Relaxed surfaces of Sc5Si4 (P41212)

Miller indices refer to the conventional cell with roughly a = 7.1 Å, c = 13.3 Å. A slab's termination, or an adsorbate's site, needn't be the most stable one. Unless it was free, the lattice is the bulk crystal's, which may come from another functional.

A (101) slab (40 Sc and 32 Si atoms), relaxed in r2SCAN:
72
Lattice="7.2292 0 0 0 14.9127 0 0 0 27.438" pbc="T T F"
Si 5.938 3.497 7.54
Si 4.538 14.554 7.592
Sc 6.902 1.056 7.944
Sc 3.72 2.104 8.135
Si 2.241 6.883 8.28
Sc 0.99 4.464 8.667
Sc 4.599 5.479 8.843
Si 5.961 10.105 8.825
Sc 6.164 12.832 8.825
Sc 1.323 10.678 9.242
Sc 7.155 7.746 9.437
Sc 2.613 13.85 9.544
Sc 3.746 8.66 9.584
Si 5.029 0.284 9.84
Si 1.54 1.89 9.828
Si 4.082 11.333 9.815
Sc 5.909 2.881 10.253
Si 3.233 3.64 10.422
Si 6.769 5.388 10.785
Sc 2.347 6.194 10.995
Si 0.432 12.499 11.133
Si 5.059 7.072 11.234
Sc 0.042 0.312 11.383
Si 1.546 8.774 11.384
Sc 6.27 10.081 11.657
Sc 4.91 13.122 11.761
Sc 3.576 1.279 12.003
Sc 1.062 3.569 12.122
Sc 2.626 11.098 12.122
Si 2.136 13.822 12.355
Sc 4.643 4.61 12.75
Sc 7.205 7.026 12.898
Si 6.157 2.295 13.075
Sc 3.652 7.972 13.445
Si 2.142 5.557 13.723
Si 1.108 9.458 13.68
Si 5.756 14.855 13.715
Si 4.722 10.953 13.758
Sc 0.038 12.44 13.993
Si 2.542 3.204 14.363
Sc 3.59 13.386 14.54
Sc 1.028 0.889 14.688
Si 5.75 6.59 15.083
Sc 4.677 1.93 15.316
Sc 6.241 9.313 15.316
Sc 7.191 4.22 15.435
Sc 1.295 7.29 15.677
Sc 2.656 10.33 15.781
Sc 3.657 5.187 16.055
Si 5.16 11.638 16.054
Si 1.444 13.339 16.204
Si 4.047 7.913 16.305
Sc 5.962 14.218 16.443
Si 3.154 0.111 16.653
Si 6.848 1.859 17.016
Sc 2.294 2.618 17.185
Si 5.154 3.609 17.61
Si 1.414 5.215 17.599
Si 0.468 9.079 17.623
Sc 6.227 6.561 17.894
Sc 0.131 11.752 17.854
Sc 3.54 12.666 18.001
Sc 4.938 9.733 18.196
Sc 0.984 0.02 18.595
Sc 2.55 7.58 18.613
Si 2.346 10.307 18.613
Sc 4.605 1.035 18.771
Si 5.855 13.529 19.158
Sc 0.106 3.395 19.303
Sc 3.287 4.443 19.495
Si 0.923 5.858 19.846
Si 2.324 2.002 19.899

A (110) slab (60 Sc and 48 Si atoms), relaxed in r2SCAN:
108
Lattice="10.2237 0 0 0 13.0433 0 0 0 30.2355" pbc="T T F"
Sc 8.408 10.074 7.585
Si 7.006 5.504 7.945
Si 3.274 7.534 7.99
Sc 9.591 4.804 8.16
Sc 4.383 5.024 8.164
Sc 5.827 7.976 8.227
Sc 0.751 8.28 8.299
Si 8.451 7.37 8.597
Si 1.827 5.798 8.746
Si 0.335 10.966 8.886
Si 4.001 2.468 9.141
Si 6.294 10.588 9.07
Sc 5.144 0.012 9.183
Si 9.74 2.265 9.164
Sc 6.935 2.834 9.393
Sc 3.271 10.188 9.397
Sc 1.737 0.616 9.494
Sc 8.463 12.595 9.51
Sc 1.85 3.761 10.605
Si 9.014 4.062 10.745
Si 4.788 4.193 10.735
Sc 8.393 9.272 10.705
Sc 6.923 6.035 10.76
Sc 0.028 6.504 10.754
Sc 3.323 6.966 10.814
Si 5.432 8.794 10.752
Si 1.285 8.896 10.849
Si 3.34 12.225 11.247
Si 6.863 0.795 11.331
Sc 0.705 11.412 11.709
Sc 9.511 1.591 11.805
Sc 4.354 1.671 11.818
Sc 5.845 11.335 11.781
Si 1.813 0.906 12.278
Si 8.403 12.089 12.284
Sc 6.923 3.248 12.578
Sc 3.301 9.778 12.563
Si 1.814 5.519 12.871
Si 8.415 7.459 12.852
Sc 4.365 4.818 13.299
Sc 9.512 4.906 13.312
Sc 0.722 8.072 13.335
Sc 5.855 8.178 13.294
Si 6.907 5.699 13.794
Si 3.328 7.3 13.831
Si 8.971 2.428 14.349
Si 1.241 10.574 14.321
Si 5.415 10.723 14.35
Sc 6.911 0.464 14.406
Si 4.816 2.299 14.362
Sc 1.823 2.758 14.396
Sc 8.402 10.251 14.384
Sc 3.3 12.525 14.404
Sc 10.221 13.021 14.361
Sc 1.812 6.003 15.831
Sc 8.425 6.985 15.83
Sc 3.288 9.28 15.84
Sc 6.934 3.729 15.851
Si 3.871 4.053 15.914
Si 9.921 4.201 15.886
Sc 5.115 6.5 15.874
Si 0.295 8.821 15.873
Si 6.365 8.95 15.887
Si 1.784 0.779 16.404
Si 8.429 12.22 16.441
Sc 4.39 1.55 16.9
Sc 9.481 1.656 16.941
Sc 0.747 11.34 16.936
Sc 5.824 11.428 16.924
Si 6.92 0.937 17.384
Si 3.298 12.041 17.365
Sc 1.811 3.256 17.673
Sc 8.413 9.77 17.658
Si 6.933 5.567 17.952
Si 3.299 7.427 17.958
Sc 5.824 8.113 18.431
Sc 0.758 8.193 18.418
Sc 9.49 4.813 18.454
Sc 4.407 4.89 18.526
Si 8.473 7.316 18.904
Si 1.772 5.704 18.989
Sc 1.789 0.444 19.421
Si 3.827 2.375 19.387
Si 9.904 2.273 19.483
Sc 6.943 2.75 19.53
Si 6.322 10.584 19.49
Si 0.324 10.714 19.501
Sc 8.413 12.557 19.475
Sc 5.084 13.026 19.481
Sc 3.261 10.283 19.63
Sc 6.872 6.074 20.726
Sc 3.375 7.138 20.741
Sc 1.841 3.666 20.838
Sc 8.401 9.356 20.842
Sc 10.191 6.534 21.053
Si 5.595 8.787 21.071
Si 1.111 8.99 21.094
Si 9.041 4.067 21.165
Si 4.777 4.445 21.35
Si 3.285 12.319 21.489
Si 6.884 0.848 21.638
Sc 4.361 1.759 21.937
Sc 9.508 1.454 22.008
Sc 5.744 11.325 22.076
Sc 0.729 11.546 22.071
Si 1.838 1.012 22.246
Si 8.329 12.025 22.29
Sc 6.928 3.552 22.651

A (115) slab (100 Sc and 80 Si atoms), relaxed in r2SCAN with the first 59 atoms held:
180
Lattice="10.2237 0 0 5.1118 28.6949 0 0 0 26.1269" pbc="T T F"
Si 8.431 2.117 11.001
Sc 9.508 7.311 11.048
Si 6.905 16.523 10.971
Si 5.404 27.403 11.046
Sc 4.374 7.324 11.122
Sc 6.922 4.522 11.231
Si 3.3 1.207 11.315
Sc 8.401 24.035 11.706
Si 8.412 18.168 12.097
Sc 12.034 14.853 12.181
Sc 9.486 12.051 12.29
Si 1.793 2.852 12.441
Sc 4.396 12.065 12.364
Si 3.319 17.258 12.411
Si 5.404 20.668 12.367
Sc 1.829 9.246 12.481
Si 11.469 20.711 12.495
Sc 5.112 15.07 12.62
Si 6.924 12.758 12.742
Sc 13.525 28.219 12.682
Si 8.979 9.375 12.773
Sc 8.395 20.872 12.771
Sc 10.961 25.397 12.801
Si 4.82 5.369 12.852
Sc 6.935 7.411 12.868
Si 4.82 9.453 12.884
Sc 5.85 18.12 12.935
Sc 10.94 18.067 12.881
Sc 5.828 25.45 12.855
Si 6.924 2.064 12.994
Si 8.979 5.447 12.963
Sc 13.507 22.645 12.965
Sc 8.413 15.298 13.054
Sc 10.224 28.447 13.116
Si 6.357 22.806 13.241
Sc 1.829 5.576 13.254
Si 12.017 11.97 13.295
Si 8.431 26.259 13.325
Sc 4.396 2.757 13.372
Sc 9.486 2.771 13.446
Si 10.515 22.849 13.369
Si 13.523 25.349 13.639
Sc 6.922 28.664 13.555
Sc 13.513 19.482 14.03
Si 3.3 13.615 14.421
Sc 6.922 10.3 14.505
Sc 4.374 7.498 14.613
Sc 9.508 7.511 14.688
Si 8.431 12.705 14.735
Si 10.515 16.114 14.69
Sc 6.941 4.693 14.805
Si 6.357 16.158 14.818
Si 12.017 26.994 14.765
Sc 10.224 10.517 14.944
Sc 8.413 23.666 15.006
Si 3.867 4.822 15.097
Si 1.812 8.205 15.066
Sc 3.283 16.319 15.094
Sc 5.85 20.844 15.124
Sc 4.453 21.112 7.709
Sc 9.443 21.15 7.661
Si 0.265 1.228 7.791
Si 6.224 1.257 7.843
Si 13.49 26.214 7.777
Si 8.369 27.148 7.761
Si 12.055 11.557 7.888
Sc 12.002 23.957 7.883
Sc 5.007 24.168 7.936
Si 6.941 22.159 8.011
Sc 5.784 5.761 8.147
Sc 6.939 16.561 8.129
Si 9.067 18.517 8.087
Sc 12.172 18.509 8.101
Sc 10.962 5.907 8.178
Sc 5.843 27.326 8.24
Sc 10.926 27.304 8.159
Sc 3.299 1.201 8.269
Sc 8.487 8.608 8.326
Si 6.941 10.885 8.317
Si 4.725 14.553 8.296
Si 9.129 14.562 8.338
Si 4.72 18.629 8.331
Sc 8.345 3.043 8.445
Sc 5.171 8.824 8.427
Si 1.221 3.223 8.546
Si 12.015 21.158 8.548
Si 3.291 6.707 8.636
Sc 4.426 11.905 8.636
Sc 9.44 11.887 8.647
Sc 12.039 14.35 8.607
Sc 8.399 24.51 8.584
Si 5.48 3.266 8.804
Si 8.42 5.759 9.001
Sc 1.785 9.011 9.145
Sc 13.497 28.617 9.184
Si 13.56 22.69 9.735
Sc 6.941 19.407 9.803
Sc 4.36 16.625 9.953
Sc 9.519 16.635 9.989
Si 10.573 25.281 10.043
Si 6.874 7.339 10.098
Sc 6.963 13.832 10.056
Si 8.407 21.841 10.074
Si 6.276 25.295 10.159
Sc 3.286 4.056 10.272
Sc 10.193 19.645 10.281
Si 3.854 13.915 10.447
Sc 0.728 1.266 10.487
Sc 5.837 1.291 10.547
Sc 12.031 11.927 10.527
Si 9.934 13.982 10.527
Si 12.022 17.35 10.481
Sc 13.524 25.383 10.533
Si 1.824 6.553 10.635
Si 3.927 10.005 10.644
Si 9.884 9.963 10.557
Sc 5.839 22.634 10.562
Sc 10.939 22.692 10.587
Sc 13.555 19.872 10.718
Sc 8.393 27.203 10.658
Sc 10.239 4.327 10.783
Si 11.514 27.368 10.903
Sc 6.937 10.088 10.959
Si 9.933 0.84 15.21
Sc 1.798 2.891 15.206
Si 9.887 4.859 15.18
Sc 5.837 13.512 15.216
Sc 8.405 18.132 15.201
Sc 10.959 20.887 15.171
Si 3.859 0.91 15.291
Sc 10.957 13.553 15.275
Si 6.905 26.178 15.258
Sc 3.313 10.738 15.363
Sc 5.079 23.88 15.456
Si 6.882 7.432 15.6
Si 11.388 18.227 15.574
Sc 6.964 0.989 15.687
Si 5.455 18.258 15.687
Si 13.527 21.681 15.657
Sc 14.625 26.885 15.749
Sc 9.47 26.897 15.782
Sc 12.05 24.112 15.932
Si 8.453 20.833 15.992
Sc 8.375 14.895 16.543
Sc 1.789 5.82 16.612
Si 8.448 9.098 16.671
Sc 1.811 0.472 17.13
Sc 4.414 2.922 17.099
Sc 9.435 2.935 17.086
Si 5.398 11.543 17.076
Sc 13.508 19.039 17.145
Si 6.902 22.366 17.182
Sc 5.195 5.994 17.333
Si 3.347 8.178 17.253
Si 11.498 11.555 17.297
Sc 8.347 11.781 17.298
Si 4.721 0.274 17.444
Si 9.129 0.26 17.402
Si 6.936 3.922 17.433
Sc 8.48 6.224 17.419
Sc 3.28 13.72 17.412
Si 9.827 24.894 17.402
Sc 10.926 8.862 17.497
Sc 5.925 8.984 17.548
Sc 10.951 16.204 17.496
Sc 5.803 16.245 17.57
Sc 7.056 25.014 17.635
Sc 12.046 26.957 17.608
Si 12.048 21.373 17.724
Si 14.172 25.004 17.651
Si 1.823 3.268 17.847
Sc 10.115 19.358 17.793
Sc 6.891 19.568 17.845
Si 6.197 13.597 17.927
Si 10.485 13.604 17.952
Si 3.248 16.421 17.998
Si 8.375 17.305 17.951
Sc 9.561 22.411 18.022
Sc 4.331 22.373 18.073
Sc 3.395 10.491 18.566

A (302) slab (100 Sc and 80 Si atoms), relaxed in r2SCAN:
180
Lattice="7.2292 0 0 0 41.7157 0 0 0 25.3787" pbc="T T F"
Sc 0.033 4.417 7.405
Si 0.245 1.677 7.605
Sc 0.943 7.698 7.592
Si 5.952 18.83 7.635
Sc 6.194 28.61 7.59
Sc 0.088 11.121 7.803
Si 2.264 22.431 7.783
Si 5.995 25.858 7.836
Sc 5.848 33.499 7.896
Sc 4.904 2.316 7.952
Si 1.677 32.528 8.071
Sc 2.421 36.931 8.087
Sc 3.538 5.385 8.187
Sc 1.346 26.499 8.188
Sc 2.608 29.672 8.214
Si 5.005 30.92 8.201
Si 3.26 34.271 8.205
Si 6.648 36.113 8.162
Si 4.481 15.024 8.339
Si 5.047 37.827 8.298
Sc 4.714 8.724 8.394
Si 1.165 13.509 8.366
Sc 6.97 16.419 8.421
Si 1.636 39.573 8.352
Si 2.06 3.074 8.514
Sc 3.558 12.172 8.477
Sc 3.72 17.594 8.452
Sc 0.992 20.071 8.546
Sc 4.615 21.067 8.547
Sc 6.435 40.937 8.47
Sc 2.46 0.342 8.605
Si 4.082 27.187 8.626
Si 6.165 6.518 8.785
Si 2.164 9.793 8.815
Sc 7.18 23.537 8.776
Sc 3.762 24.455 8.758
Si 5.731 4.258 9.702
Sc 0.042 31.294 9.671
Sc 1.014 34.586 9.736
Si 2.531 7.55 9.785
Si 0.47 28.536 9.845
Sc 6.208 13.667 9.911
Sc 7.211 38.044 9.91
Si 5.725 10.927 9.95
Si 4.671 0.465 10.115
Si 1.505 17.724 10.16
Sc 3.594 32.297 10.208
Sc 4.627 35.656 10.256
Sc 3.681 39.099 10.305
Sc 7.199 1.959 10.387
Sc 2.503 14.795 10.393
Si 5.021 16.127 10.42
Sc 5.914 18.75 10.376
Si 3.231 19.548 10.407
Sc 4.933 29.226 10.374
Si 1.127 40.593 10.449
Si 6.774 21.357 10.458
Sc 2.362 22.19 10.534
Sc 1.024 5.336 10.566
Sc 1.249 11.742 10.605
Si 5.069 23.101 10.622
Si 1.582 24.847 10.55
Sc 6.302 26.23 10.64
Sc 3.57 2.967 10.729
Sc 7.205 8.724 10.734
Si 2.123 30.002 10.929
Sc 4.629 6.451 11.019
Sc 2.653 27.274 11
Si 6.17 33.461 11.005
Si 2.155 36.768 11.004
Si 4.005 12.425 11.142
Sc 3.601 9.752 11.221
Sc 6.145 40.762 11.947
Sc 0.028 16.467 12.025
Si 5.773 31.253 12.045
Sc 1.047 19.774 12.114
Si 2.522 34.575 12.068
Si 5.741 37.971 12.145
Si 0.372 13.768 12.274
Sc 7.22 23.333 12.273
Si 1.474 3.113 12.429
Sc 3.56 17.508 12.417
Sc 2.586 0.122 12.451
Si 5.044 1.493 12.525
Sc 4.645 20.903 12.528
Sc 5.908 4.069 12.587
Si 4.755 27.394 12.632
Si 3.213 4.863 12.711
Si 6.828 6.672 12.667
Sc 4.876 14.479 12.711
Sc 3.684 24.348 12.68
Si 1.141 25.857 12.747
Sc 0.069 28.903 12.699
Sc 1.261 38.772 12.667
Sc 2.294 7.466 12.792
Si 1.429 10.042 12.853
Sc 6.2 11.413 12.928
Sc 1.031 32.348 12.85
Si 5.089 8.422 12.95
Sc 7.175 35.742 12.962
Sc 3.606 29.917 13.106
Si 3.987 39.482 13.104
Si 2.126 15.28 13.234
Si 6.136 18.676 13.311
Si 2.158 21.998 13.334
Sc 4.662 33.477 13.265
Sc 2.53 12.489 13.431
Sc 3.643 36.784 13.354
Sc 7.215 1.783 14.157
Si 0.39 40.825 14.237
Sc 1.014 5.085 14.36
Si 5.769 16.483 14.374
Si 2.555 19.79 14.374
Si 5.737 23.249 14.45
Sc 6.268 25.976 14.379
Sc 3.591 2.811 14.645
Sc 7.185 8.568 14.65
Sc 2.687 27.021 14.738
Sc 4.638 6.199 14.813
Si 5.197 28.403 14.829
Si 1.455 30.149 14.757
Sc 5.977 31.061 14.845
Sc 4.864 41.509 14.774
Si 4.742 12.658 14.93
Si 3.16 31.894 14.921
Sc 3.584 9.576 14.991
Sc 1.318 24.024 15.004
Si 6.846 33.703 14.971
Sc 2.299 34.5 15.002
Si 1.406 37.124 14.959
Sc 6.118 38.455 14.986
Sc 0.067 14.151 15.074
Sc 1.013 17.595 15.123
Sc 7.208 20.954 15.171
Si 5.12 35.527 15.219
Si 1.056 11.07 15.264
Si 2.11 0.608 15.429
Sc 3.596 15.207 15.469
Si 4.085 24.715 15.534
Sc 2.593 39.583 15.468
Si 6.146 3.986 15.594
Sc 4.628 18.665 15.643
Si 2.116 7.277 15.677
Sc 3.656 21.957 15.708
Si 5.779 1.742 16.564
Si 2.55 5.017 16.593
Sc 0.147 28.796 16.621
Sc 3.566 29.714 16.603
Sc 6.075 11.193 16.773
Si 0.468 26.064 16.752
Sc 1 32.184 16.831
Sc 4.606 33.18 16.833
Si 5.675 8.461 16.865
Sc 2.82 12.314 16.908
Sc 0.106 35.656 16.926
Sc 7.173 41.078 16.902
Sc 1.099 2.811 16.984
Si 5.25 13.678 17.027
Sc 3.355 36.832 16.958
Si 0.866 38.227 17.04
Si 4.78 39.742 17.013
Si 1.432 15.424 17.081
Sc 7.153 6.15 17.191
Si 3.034 17.138 17.217
Si 6.875 18.98 17.174
Si 1.391 22.331 17.178
Sc 6.223 23.579 17.165
Sc 4.961 26.752 17.191
Sc 6.035 16.319 17.292
Si 5.292 20.722 17.308
Sc 1.289 9.219 17.427
Sc 2.234 19.752 17.483
Si 2.38 27.392 17.543
Sc 3.703 0.414 17.575
Si 5.879 30.82 17.596
Si 2.337 34.421 17.744
Sc 4.557 3.837 17.786
Si 3.86 9.858 17.774
Sc 2.579 24.641 17.789
Sc 3.647 7.118 17.974

A (110) slab (60 Sc and 48 Si atoms), relaxed in r2SCAN with the first 46 atoms held:
108
Lattice="10.2237 0 0 0 13.0433 0 0 0 29.9437" pbc="T T F"
Sc 9.508 1.594 11.824
Sc 4.374 1.667 11.846
Sc 0.716 11.449 11.824
Sc 5.85 11.377 11.846
Si 1.812 0.942 12.27
Si 8.412 12.101 12.27
Sc 6.935 3.261 12.562
Sc 3.289 9.782 12.562
Si 1.812 5.579 12.854
Si 8.412 7.464 12.854
Sc 4.374 4.855 13.278
Sc 9.508 4.927 13.3
Sc 0.716 8.116 13.3
Sc 5.85 8.188 13.278
Si 6.905 5.713 13.807
Si 3.319 7.33 13.807
Sc 0 0 14.385
Sc 6.922 0.49 14.391
Si 4.82 2.318 14.374
Si 8.979 2.452 14.355
Sc 1.829 2.771 14.372
Sc 8.395 10.272 14.372
Si 1.245 10.591 14.355
Si 5.404 10.725 14.374
Sc 3.302 12.553 14.391
Sc 1.81 6.032 15.845
Sc 8.413 7.011 15.845
Sc 6.941 3.751 15.863
Si 3.867 4.069 15.881
Si 9.932 4.203 15.862
Sc 5.112 6.522 15.851
Si 0.292 8.84 15.862
Si 6.357 8.974 15.881
Sc 3.283 9.293 15.863
Si 1.793 0.808 16.429
Si 8.431 12.235 16.429
Sc 4.396 1.594 16.936
Sc 5.828 11.449 16.936
Sc 9.486 1.667 16.958
Sc 0.738 11.377 16.958
Si 6.924 0.942 17.382
Si 3.3 12.101 17.382
Sc 1.823 3.261 17.674
Sc 8.401 9.782 17.674
Si 6.924 5.579 17.965
Si 3.3 7.464 17.965
Sc 1.813 2.98 7.625
Sc 8.411 10.063 7.625
Si 6.97 5.547 7.968
Si 3.254 7.496 7.968
Sc 9.485 4.841 8.243
Sc 4.425 5.039 8.241
Sc 5.799 8.004 8.241
Sc 0.738 8.203 8.243
Si 1.793 5.636 8.621
Si 8.431 7.407 8.621
Si 9.886 2.203 9.025
Si 0.337 10.84 9.025
Si 3.927 2.441 9.107
Si 6.296 10.603 9.107
Sc 5.112 0 9.174
Sc 6.946 2.855 9.397
Sc 3.278 10.189 9.397
Sc 1.731 0.477 9.513
Sc 8.493 12.566 9.513
Sc 1.829 3.748 10.741
Sc 8.395 9.296 10.741
Si 8.978 4.102 10.801
Si 4.812 4.208 10.763
Sc 6.918 6.05 10.777
Sc 0 6.522 10.761
Sc 3.305 6.993 10.777
Si 5.412 8.836 10.763
Si 1.246 8.941 10.801
Si 6.872 0.821 11.288
Si 3.351 12.222 11.288
Sc 9.483 4.831 18.413
Sc 4.397 4.933 18.429
Sc 5.827 8.11 18.429
Sc 0.74 8.213 18.413
Si 1.768 5.727 18.928
Si 8.456 7.317 18.928
Sc 1.813 0.498 19.448
Sc 8.411 12.545 19.448
Sc 5.112 0 19.502
Si 9.883 2.313 19.517
Si 3.915 2.481 19.49
Si 6.308 10.562 19.49
Si 0.34 10.73 19.517
Sc 6.968 2.738 19.634
Sc 3.256 10.305 19.634
Sc 6.856 5.927 20.718
Sc 3.367 7.116 20.718
Sc 1.822 3.699 20.848
Sc 8.401 9.344 20.848
Sc 0 6.522 21.012
Si 9.107 4.048 21.102
Si 4.613 4.323 21.089
Si 5.611 8.72 21.089
Si 1.116 8.995 21.102
Si 6.918 0.672 21.518
Si 3.306 12.372 21.518
Sc 9.454 1.482 22.082
Sc 4.471 1.774 22.071
Sc 5.753 11.27 22.071
Sc 0.769 11.562 22.082
Si 1.858 1.067 22.265
Si 8.366 11.977 22.265

A (221) slab (100 Sc and 80 Si atoms), relaxed in r2SCAN with the first 56 atoms held:
180
Lattice="10.2237 0 0 5.1118 26.5827 0 0 0 26.937" pbc="T T F"
Si 11.469 7.185 11.302
Sc 8.395 7.501 11.346
Si 8.431 18.771 11.458
Sc 6.935 1.234 11.962
Si 3.319 10.28 12.466
Sc 13.507 21.549 12.579
Si 6.357 21.865 12.623
Si 1.812 3.453 12.694
Si 10.515 21.993 12.668
Sc 5.85 9.336 12.821
Sc 10.94 9.411 12.813
Si 6.905 11.867 12.777
Sc 12.053 14.863 12.788
Si 8.979 15.172 12.867
Si 4.82 15.307 12.873
Sc 4.374 2.661 12.971
Sc 9.508 2.728 13.007
Sc 8.413 23.784 13.036
Si 8.412 5.303 13.057
Sc 5.112 24.266 13.124
Sc 3.289 7.634 13.216
Sc 6.922 17.105 13.209
Sc 12.034 24.746 13.224
Sc 10.224 17.584 13.309
Si 8.412 9.965 13.376
Sc 9.508 12.54 13.426
Sc 13.525 18.066 13.397
Sc 4.374 12.607 13.461
Si 8.979 0.096 13.566
Sc 1.829 0.405 13.645
Sc 5.85 5.932 13.612
Sc 10.94 5.857 13.62
Si 9.932 26.543 13.559
Si 6.905 3.401 13.656
Si 12.036 11.815 13.738
Si 5.404 19.857 13.765
Si 11.469 19.985 13.81
Sc 8.395 20.301 13.854
Si 3.319 4.988 13.966
Sc 6.935 14.034 14.471
Si 13.543 23.08 14.975
Sc 8.395 7.766 15.087
Si 11.469 8.082 15.131
Si 5.404 8.21 15.176
Si 12.036 16.253 15.203
Sc 6.941 1.08 15.296
Sc 5.85 22.136 15.329
Sc 10.94 22.211 15.321
Si 6.905 24.666 15.286
Si 3.867 1.389 15.375
Si 9.932 1.524 15.382
Sc 3.302 10.001 15.544
Sc 4.374 15.461 15.48
Sc 9.508 15.527 15.515
Sc 10.224 10.483 15.632
Si 8.412 18.102 15.565
Si 11.43 22.888 7.614
Si 5.642 23.159 7.644
Si 8.389 11.205 7.68
Sc 5.797 10.395 7.788
Sc 10.954 10.378 7.781
Si 3.974 16.278 7.83
Si 9.75 16.429 7.826
Sc 8.468 22.615 7.793
Sc 9.583 3.53 7.931
Sc 4.36 3.774 7.948
Si 6.982 4.26 7.871
Si 12.02 12.767 8.025
Sc 6.964 15.832 8.073
Sc 10.245 25.255 8.074
Sc 8.366 8.602 8.216
Sc 5.148 18.609 8.243
Sc 13.626 24.606 8.242
Si 3.257 6.271 8.26
Sc 9.503 13.645 8.34
Si 9.743 0.849 8.415
Sc 4.366 13.628 8.397
Sc 11.946 18.081 8.418
Si 4.006 1.109 8.465
Si 3.284 11.027 8.529
Sc 6.866 25.727 8.463
Sc 5.815 6.676 8.55
Sc 10.939 6.901 8.588
Sc 8.495 18.973 8.605
Si 10.595 20.839 8.592
Si 6.413 21 8.639
Si 1.826 4.417 8.698
Si 6.921 12.838 8.694
Sc 6.943 1.42 8.783
Si 8.419 5.888 8.941
Sc 13.543 21.453 8.947
Sc 12.044 15.098 9.301
Si 6.305 9.022 10.043
Si 8.474 24.095 10.037
Sc 3.27 8.727 10.062
Si 10.475 9.137 10.11
Sc 1.856 2.079 10.154
Si 6.892 17.309 10.244
Si 9.023 2.348 10.334
Si 4.774 2.513 10.338
Sc 10.963 23.111 10.318
Sc 5.854 23.171 10.314
Si 11.998 25.639 10.268
Sc 9.477 16.44 10.47
Sc 4.391 16.572 10.519
Si 13.542 19.164 10.513
Sc 8.388 10.939 10.557
Sc 5.123 11.48 10.611
Sc 8.416 21.427 10.738
Sc 6.926 4.278 10.753
Sc 10.248 4.753 10.796
Sc 12.027 11.981 10.816
Sc 3.319 5.238 10.923
Si 13.53 23.732 10.906
Sc 14.626 26.308 10.894
Sc 9.496 26.428 10.945
Si 9.935 13.772 11.016
Si 3.878 13.925 11.066
Si 12.02 17.198 11.147
Sc 5.83 19.697 11.086
Sc 10.961 19.749 11.074
Si 5.411 7.061 11.234
Sc 6.944 14.183 11.165
Si 6.932 25.601 11.269
Sc 1.796 3.304 15.619
Sc 6.904 10.978 15.662
Sc 13.531 20.445 15.683
Sc 5.123 3.801 15.827
Sc 8.39 4.341 15.875
Si 8.432 22.71 15.915
Sc 9.499 25.307 15.915
Si 8.963 12.875 16.013
Sc 14.592 25.426 15.961
Si 4.796 12.768 16.059
Sc 10.958 18.709 16.117
Sc 5.857 18.751 16.119
Sc 12.046 13.236 16.172
Si 6.884 16.199 16.213
Si 12.005 24.579 16.182
Si 10.473 6.142 16.332
Si 6.306 6.249 16.381
Sc 3.267 6.555 16.376
Si 13.588 17.796 16.393
Sc 1.818 0.192 17.124
Si 8.401 9.355 17.464
Sc 8.427 20.43 17.49
Sc 6.954 13.845 17.644
Si 6.918 2.446 17.742
Si 11.532 20.903 17.763
Si 5.488 21.045 17.827
Sc 13.612 22.908 17.82
Si 3.279 4.256 17.906
Sc 10.93 8.397 17.86
Sc 5.782 8.585 17.868
Si 12.006 10.995 17.904
Sc 4.362 1.66 18.04
Si 3.927 14.213 18.023
Sc 11.979 16.269 18.003
Sc 6.834 23.787 18.015
Sc 9.502 1.641 18.074
Sc 8.357 6.673 18.213
Si 3.229 9.044 18.217
Si 9.891 14.496 18.213
Sc 8.526 17.283 18.23
Sc 10.246 23.271 18.192
Si 1.791 2.517 18.41
Sc 4.408 11.505 18.393
Sc 9.477 11.744 18.394
Sc 5.102 16.633 18.389
Sc 12.078 26.041 18.362
Si 6.954 10.979 18.536
Sc 5.791 4.892 18.643
Sc 13.585 19.293 18.635
Si 14.864 25.446 18.605
Si 9.076 25.597 18.606
Sc 10.951 4.905 18.655
Si 8.385 4.071 18.759
Si 10.721 18.817 18.794
Si 6.309 18.993 18.82
Sc 12.037 13.421 19.388
